Relaxed structures: P-3m1 BaMg2P2(0001) on Pmc21 AlGaN2(100) [wurtzite (11-20)]

5 cells of BaMg2P2(0001) on 3 of AlGaN2(100), with [1-100] along [01-1]; the film is strained by +4.5% and −3.1% in the plane and −0.1% along its normal. The learned potential PET-MAD placed the film on the substrate, for up to three pairs of terminations. DFT then relaxed up to 6 Å on each side of the interface, with the rest of the substrate held and the rest of the film rigid, and the same atoms of each slab alone.

The interface (36 Al, 15 Ba, 36 Ga, 30 Mg, 72 N and 30 P atoms), relaxed in r2SCAN+rVV10:
219
Lattice="5.0877 5.4351 0 -10.1755 5.4351 0 0 0 53.76" pbc="T T F"
N -1.853 1.844 6.993
N -4.398 3.591 6.994
N 0.689 3.591 6.994
N -6.941 7.279 6.993
N -1.854 7.279 6.993
N -4.398 9.027 6.994
Al -0.094 1.993 7.205
Al -2.639 3.441 7.209
Al 2.449 3.441 7.209
Al -5.182 7.428 7.205
Al -0.094 7.428 7.205
Al -2.639 8.876 7.209
Ga -5.078 4.534 8.511
Ga 0.01 4.534 8.511
Ga -7.622 6.335 8.51
Ga -2.534 6.335 8.51
Ga 2.554 6.335 8.51
Ga -5.078 9.969 8.511
N 0.597 0.937 8.562
N -7.035 4.497 8.563
N -1.947 4.497 8.563
N 3.14 4.497 8.563
N -4.49 6.372 8.562
N 0.597 6.372 8.562
N -1.893 1.841 10.128
N -4.438 3.593 10.127
N 0.65 3.593 10.127
N -6.981 7.277 10.128
N -1.893 7.277 10.128
N -4.438 9.028 10.127
Al 0.003 1.819 10.152
Al -2.542 3.615 10.153
Al 2.546 3.615 10.153
Al -5.085 7.254 10.152
Al 0.003 7.254 10.152
Al -2.542 9.05 10.153
N 0.588 0.94 11.705
N -7.043 4.494 11.706
Ga -5.084 4.521 11.702
N -1.956 4.494 11.706
Ga 0.004 4.521 11.702
N 3.132 4.494 11.706
Ga -7.629 6.348 11.702
Ga -2.541 6.348 11.702
Ga 2.547 6.348 11.702
N -4.5 6.375 11.705
N 0.588 6.375 11.705
Ga -5.084 9.956 11.702
Al 0 1.816 13.27
N -1.889 1.854 13.27
N -4.433 3.581 13.27
Al -2.544 3.619 13.27
N 0.655 3.581 13.27
Al 2.544 3.619 13.27
N -6.977 7.289 13.27
Al -5.088 7.251 13.27
N -1.889 7.289 13.27
Al 0 7.251 13.27
N -4.433 9.017 13.27
Al -2.544 9.054 13.27
N 0.58 0.944 14.841
N -7.051 4.491 14.841
Ga -5.09 4.52 14.841
N -1.963 4.491 14.841
Ga -0.002 4.52 14.841
N 3.124 4.491 14.841
Ga -7.634 6.35 14.841
N -4.507 6.379 14.841
Ga -2.546 6.35 14.841
N 0.58 6.379 14.841
Ga 2.542 6.35 14.841
Ga -5.09 9.955 14.841
Al 0 1.816 16.412
N -1.889 1.854 16.412
N -4.433 3.581 16.412
Al -2.544 3.619 16.412
N 0.655 3.581 16.412
Al 2.544 3.619 16.412
N -6.977 7.289 16.412
Al -5.088 7.251 16.412
N -1.889 7.289 16.412
Al 0 7.251 16.412
N -4.433 9.017 16.412
Al -2.544 9.054 16.412
N 0.58 0.944 17.983
N -7.051 4.491 17.983
Ga -5.09 4.52 17.983
N -1.963 4.491 17.983
Ga -0.002 4.52 17.983
N 3.124 4.491 17.983
Ga -7.634 6.35 17.983
N -4.507 6.379 17.983
Ga -2.546 6.35 17.983
N 0.58 6.379 17.983
Ga 2.542 6.35 17.983
Ga -5.09 9.955 17.983
Al -2.547 3.613 19.541
Al -5.094 7.256 19.549
N -1.887 7.291 19.546
N -1.895 1.846 19.561
Al -0.002 1.815 19.552
N -4.436 3.585 19.559
N 0.648 3.585 19.566
Al 2.541 3.616 19.552
N -6.984 7.284 19.555
Al 0.003 7.252 19.552
N -4.439 9.024 19.556
Al -2.549 9.058 19.55
N 0.579 0.943 21.113
N -7.045 4.494 21.105
Ga -5.095 4.53 21.133
N -1.964 4.488 21.099
Ga -0.003 4.518 21.145
N 3.123 4.485 21.115
Ga -7.64 6.341 21.126
Ga -2.552 6.35 21.089
Ga 2.539 6.332 21.128
N -4.505 6.383 21.104
N 0.583 6.371 21.112
Ga -5.09 9.954 21.141
Al -2.572 3.581 22.642
N -1.887 1.836 22.725
Al 0 1.805 22.694
N -4.45 3.568 22.718
Al 2.559 3.61 22.699
Al 0.03 7.242 22.702
N -6.982 7.296 22.692
Al -5.099 7.255 22.704
N -1.856 7.307 22.686
N -4.394 8.999 22.689
Al -2.522 9.076 22.696
N 0.653 3.581 22.761
Ga -2.719 6.237 23.974
N -1.988 4.52 24.12
N 0.584 0.931 24.206
N 3.266 4.424 24.181
N -7.044 4.588 24.177
Ga 2.6 6.191 24.244
N -4.511 6.336 24.176
N 0.674 6.339 24.178
Ga -5.146 4.58 24.261
Ga -0.088 4.607 24.255
Ga -7.674 6.399 24.253
Ga -4.956 9.929 24.288
Mg -2.526 3.701 25.862
Mg 0.173 1.886 25.971
Mg 3.339 3.789 26.073
Mg 0.533 6.733 26.141
Mg -7.308 4.41 26.154
P -4.379 8.835 26.61
P -4.897 3.744 26.761
P 3.02 6.465 26.767
P -7.707 6.999 26.832
P -0.393 4.481 26.893
Ba -5.24 6.505 28.577
Ba 1.8 4.226 29.04
Ba -9.491 5.417 28.986
Ba -1.371 7.516 29.028
Ba -2.339 3.175 29.099
P 0.038 2.428 31.06
P -7.085 4.602 31.06
P -3.014 5.689 31.06
P 1.056 6.776 31.06
P -6.067 8.95 31.06
Mg -4.702 3.848 31.822
Mg -0.632 4.935 31.822
Mg 3.438 6.022 31.822
Mg -7.755 7.109 31.822
Mg -3.685 8.196 31.822
Mg 0.033 2.457 33.671
Mg -7.09 4.631 33.671
Mg -3.02 5.718 33.671
Mg 1.051 6.805 33.671
Mg -6.072 8.979 33.671
P -4.708 3.875 34.433
P -0.637 4.962 34.433
P 3.433 6.049 34.433
P -7.76 7.136 34.433
P -3.69 8.223 34.433
Ba -2.334 3.152 36.531
Ba 1.737 4.239 36.531
Ba -9.456 5.326 36.531
Ba -5.386 6.413 36.531
Ba -1.316 7.5 36.531
P 0.038 2.428 38.628
P -7.085 4.602 38.628
P -3.014 5.689 38.628
P 1.056 6.776 38.628
P -6.067 8.95 38.628
Mg -4.702 3.848 39.389
Mg -0.632 4.935 39.389
Mg 3.438 6.022 39.389
Mg -7.755 7.109 39.389
Mg -3.685 8.196 39.389
Mg 0.033 2.457 41.238
Mg -7.09 4.631 41.238
Mg -3.02 5.718 41.238
Mg 1.051 6.805 41.238
Mg -6.072 8.979 41.238
P -4.708 3.875 42
P -0.637 4.962 42
P 3.433 6.049 42
P -7.76 7.136 42
P -3.69 8.223 42
Ba -2.326 3.129 44.079
Ba 1.744 4.216 44.079
Ba -9.449 5.303 44.079
Ba -5.379 6.39 44.079
Ba -1.309 7.477 44.079
P 0.045 2.415 46.249
P -7.078 4.589 46.249
P -3.008 5.676 46.249
P 1.063 6.763 46.249
P -6.06 8.937 46.249
Mg -4.695 3.832 46.797
Mg -0.625 4.919 46.797
Mg 3.446 6.006 46.797
Mg -7.747 7.093 46.797
Mg -3.677 8.18 46.797

The strained slab of P-3m1 BaMg2P2(0001) alone (15 Ba, 30 Mg and 30 P atoms), relaxed in r2SCAN+rVV10:
75
Lattice="5.0877 5.4351 0 -10.1755 5.4351 0 0 0 33.6" pbc="T T F"
Mg 0.03 2.463 6.533
Mg -7.093 4.638 6.533
Mg -3.023 5.725 6.533
Mg 1.047 6.812 6.533
Mg -6.075 8.986 6.533
P -4.71 3.88 7.081
P -0.64 4.967 7.081
P 3.431 6.054 7.081
P -7.763 7.141 7.081
P -3.692 8.228 7.081
Ba -2.339 3.164 9.251
Ba 1.731 4.251 9.251
Ba -9.462 5.338 9.251
Ba -5.392 6.425 9.251
Ba -1.322 7.512 9.251
P 0.043 2.419 11.33
P -7.08 4.593 11.33
P -3.01 5.68 11.33
P 1.06 6.767 11.33
P -6.063 8.941 11.33
Mg -4.698 3.839 12.092
Mg -0.627 4.926 12.092
Mg 3.443 6.013 12.092
Mg -7.75 7.1 12.092
Mg -3.68 8.187 12.092
Mg 0.037 2.448 13.941
Mg -7.085 4.622 13.941
Mg -3.015 5.709 13.941
Mg 1.055 6.796 13.941
Mg -6.068 8.97 13.941
P -4.703 3.866 14.703
P -0.633 4.953 14.703
P 3.437 6.04 14.703
P -7.756 7.127 14.703
P -3.686 8.214 14.703
Ba -2.329 3.143 16.801
Ba 1.741 4.23 16.801
Ba -9.452 5.317 16.801
Ba -5.382 6.404 16.801
Ba -1.312 7.491 16.801
P 0.043 2.419 18.898
P -7.08 4.593 18.898
P -3.01 5.68 18.898
P 1.06 6.767 18.898
P -6.063 8.941 18.898
Mg -4.698 3.839 19.659
Mg -0.627 4.926 19.659
Mg 3.443 6.013 19.659
Mg -7.75 7.1 19.659
Mg -3.68 8.187 19.659
Mg 0.037 2.448 21.508
Mg -7.085 4.622 21.508
Mg -3.015 5.709 21.508
Mg 1.055 6.796 21.508
Mg -6.068 8.97 21.508
P -4.703 3.866 22.27
P -0.633 4.953 22.27
P 3.437 6.04 22.27
P -7.756 7.127 22.27
P -3.686 8.214 22.27
Ba -2.322 3.12 24.349
Ba 1.748 4.207 24.349
Ba -9.445 5.294 24.349
Ba -5.375 6.381 24.349
Ba -1.304 7.468 24.349
P 0.05 2.406 26.519
P -7.073 4.58 26.519
P -3.003 5.667 26.519
P 1.067 6.754 26.519
P -6.056 8.928 26.519
Mg -4.69 3.823 27.067
Mg -0.62 4.91 27.067
Mg 3.45 5.997 27.067
Mg -7.743 7.084 27.067
Mg -3.673 8.171 27.067

The interface (36 Al, 15 Ba, 36 Ga, 30 Mg, 72 N and 30 P atoms), relaxed in r2SCAN+rVV10:
219
Lattice="5.0877 5.4351 0 -10.1755 5.4351 0 0 0 53.76" pbc="T T F"
N 0.616 0.947 7.021
N -7.017 4.485 7.021
N -1.93 4.485 7.021
N 3.158 4.485 7.021
N -4.472 6.382 7.021
N 0.616 6.382 7.021
Ga -5.208 4.695 7.2
Ga -0.12 4.695 7.2
Ga -7.752 6.171 7.201
Ga -2.664 6.171 7.201
Ga 2.424 6.171 7.201
Ga -5.208 10.13 7.2
Al 0.004 1.836 8.529
Al -2.543 3.597 8.527
Al 2.545 3.597 8.527
Al -5.084 7.271 8.529
Al 0.004 7.271 8.529
Al -2.543 9.032 8.527
N -1.884 1.845 8.553
N -4.431 3.588 8.554
N 0.656 3.588 8.554
N -6.972 7.28 8.553
N -1.884 7.28 8.553
N -4.432 9.024 8.554
N 0.579 0.953 10.131
N -7.054 4.481 10.13
N -1.966 4.481 10.13
N 3.122 4.481 10.13
N -4.509 6.388 10.131
N 0.579 6.388 10.131
Ga -5.092 4.528 10.154
Ga -0.004 4.528 10.154
Ga -7.635 6.341 10.154
Ga -2.547 6.341 10.154
Ga 2.541 6.341 10.154
Ga -5.092 9.963 10.154
N -1.894 1.85 11.704
Al -0.002 1.818 11.705
N -4.438 3.585 11.704
Al -2.546 3.617 11.705
N 0.649 3.585 11.704
Al 2.541 3.617 11.705
N -6.981 7.285 11.704
Al -5.09 7.253 11.705
N -1.894 7.285 11.704
Al -0.002 7.253 11.705
N -4.438 9.02 11.704
Al -2.546 9.052 11.705
N 0.58 0.944 13.273
N -7.051 4.491 13.273
Ga -5.09 4.52 13.273
N -1.963 4.491 13.273
Ga -0.002 4.52 13.273
N 3.124 4.491 13.273
Ga -7.634 6.35 13.273
N -4.507 6.379 13.273
Ga -2.546 6.35 13.273
N 0.58 6.379 13.273
Ga 2.542 6.35 13.273
Ga -5.09 9.955 13.273
Al 0 1.816 14.844
N -1.889 1.854 14.844
N -4.433 3.581 14.844
Al -2.544 3.619 14.844
N 0.655 3.581 14.844
Al 2.544 3.619 14.844
N -6.977 7.289 14.844
Al -5.088 7.251 14.844
N -1.889 7.289 14.844
Al 0 7.251 14.844
N -4.433 9.017 14.844
Al -2.544 9.054 14.844
N 0.58 0.944 16.414
N -7.051 4.491 16.414
Ga -5.09 4.52 16.414
N -1.963 4.491 16.414
Ga -0.002 4.52 16.414
N 3.124 4.491 16.414
Ga -7.634 6.35 16.414
N -4.507 6.379 16.414
Ga -2.546 6.35 16.414
N 0.58 6.379 16.414
Ga 2.542 6.35 16.414
Ga -5.09 9.955 16.414
Al 0 1.816 17.985
N -1.889 1.854 17.985
N -4.433 3.581 17.985
Al -2.544 3.619 17.985
N 0.655 3.581 17.985
Al 2.544 3.619 17.985
N -6.977 7.289 17.985
Al -5.088 7.251 17.985
N -1.889 7.289 17.985
Al 0 7.251 17.985
N -4.433 9.017 17.985
Al -2.544 9.054 17.985
N -7.041 4.507 19.534
Ga -5.08 4.517 19.548
Ga -2.539 6.34 19.546
Ga -7.641 6.357 19.546
N -4.498 6.373 19.545
Ga -5.098 9.961 19.544
N 0.577 0.946 19.556
N -1.958 4.486 19.563
Ga 0 4.519 19.565
N 3.124 4.494 19.558
N 0.581 6.376 19.572
Ga 2.538 6.352 19.562
N -1.906 1.829 21.146
Al -0.013 1.823 21.128
N -4.428 3.582 21.099
Al -2.538 3.601 21.138
N 0.643 3.591 21.138
Al 2.528 3.621 21.128
N -6.98 7.291 21.104
Al -5.089 7.253 21.102
N -1.882 7.287 21.106
N -4.431 9.018 21.103
Al -2.537 9.053 21.067
Al 0.012 7.246 21.162
Ga -2.527 6.296 22.649
N 0.591 0.906 22.675
N -7.025 4.512 22.651
Ga -5.042 4.527 22.693
N -1.928 4.476 22.72
N 3.107 4.494 22.717
Ga -7.629 6.364 22.681
N -4.473 6.38 22.661
Ga -5.126 9.963 22.657
Ga 0.015 4.507 22.77
Ga 2.497 6.35 22.755
N 0.54 6.387 22.809
Al -2.663 8.889 23.945
Al -0.051 1.756 24.203
N 0.689 3.44 24.214
Al 2.521 3.534 24.232
N -4.381 3.642 24.184
Al -2.568 3.565 24.248
N -6.867 7.287 24.175
Al -5.029 7.309 24.184
N -1.968 7.255 24.215
N -4.43 9.06 24.205
N -1.897 1.816 24.282
Al -0.126 7.477 24.305
Mg -6.916 6.26 25.877
Mg -2.284 6.322 26.04
Mg 2.225 6.953 26.089
Mg -5.101 9.546 26.067
Mg 0.484 3.564 26.206
P 2.683 4.554 26.734
P -9.19 6.315 26.68
P -1.873 3.881 26.769
P -4.684 6.997 26.763
P -0.268 7.584 26.886
Ba -4.16 4.39 28.757
Ba -2.926 8.71 28.887
Ba -1.07 1.167 29.009
Ba -0.015 5.444 29.034
Ba -7.126 7.707 28.983
P -3.401 1.886 31.035
P 0.669 2.973 31.035
P -6.454 5.147 31.035
P -2.383 6.234 31.035
P -5.436 9.495 31.035
Mg -1.713 3.727 31.797
Mg 2.357 4.814 31.797
Mg -8.836 5.901 31.797
Mg -4.766 6.988 31.797
Mg -0.696 8.075 31.797
Mg -3.396 1.857 33.646
Mg 0.675 2.944 33.646
Mg -6.448 5.118 33.646
Mg -2.378 6.205 33.646
Mg -5.431 9.466 33.646
P -1.708 3.7 34.408
P 2.363 4.788 34.408
P -8.83 5.874 34.408
P -4.76 6.961 34.408
P -0.69 8.049 34.408
Ba -1.029 1.162 36.507
Ba -4.082 4.423 36.507
Ba -0.012 5.51 36.507
Ba -7.134 7.684 36.507
Ba -3.064 8.771 36.507
P -3.401 1.886 38.603
P 0.669 2.973 38.603
P -6.454 5.147 38.603
P -2.383 6.234 38.603
P -5.436 9.495 38.603
Mg -1.713 3.727 39.365
Mg 2.357 4.814 39.365
Mg -8.836 5.901 39.365
Mg -4.766 6.988 39.365
Mg -0.696 8.075 39.365
Mg -3.396 1.857 41.213
Mg 0.675 2.944 41.213
Mg -6.448 5.118 41.213
Mg -2.378 6.205 41.213
Mg -5.431 9.466 41.213
P -1.708 3.7 41.976
P 2.363 4.788 41.976
P -8.83 5.874 41.976
P -4.76 6.961 41.976
P -0.69 8.049 41.976
Ba -1.036 1.185 44.054
Ba -4.089 4.446 44.054
Ba -0.019 5.533 44.054
Ba -7.142 7.707 44.054
Ba -3.071 8.794 44.054
P -3.408 1.9 46.224
P 0.662 2.987 46.224
P -6.46 5.161 46.224
P -2.39 6.248 46.224
P -5.443 9.509 46.224
Mg -1.721 3.744 46.773
Mg 2.35 4.831 46.773
Mg -8.843 5.918 46.773
Mg -4.773 7.005 46.773
Mg -0.703 8.092 46.773
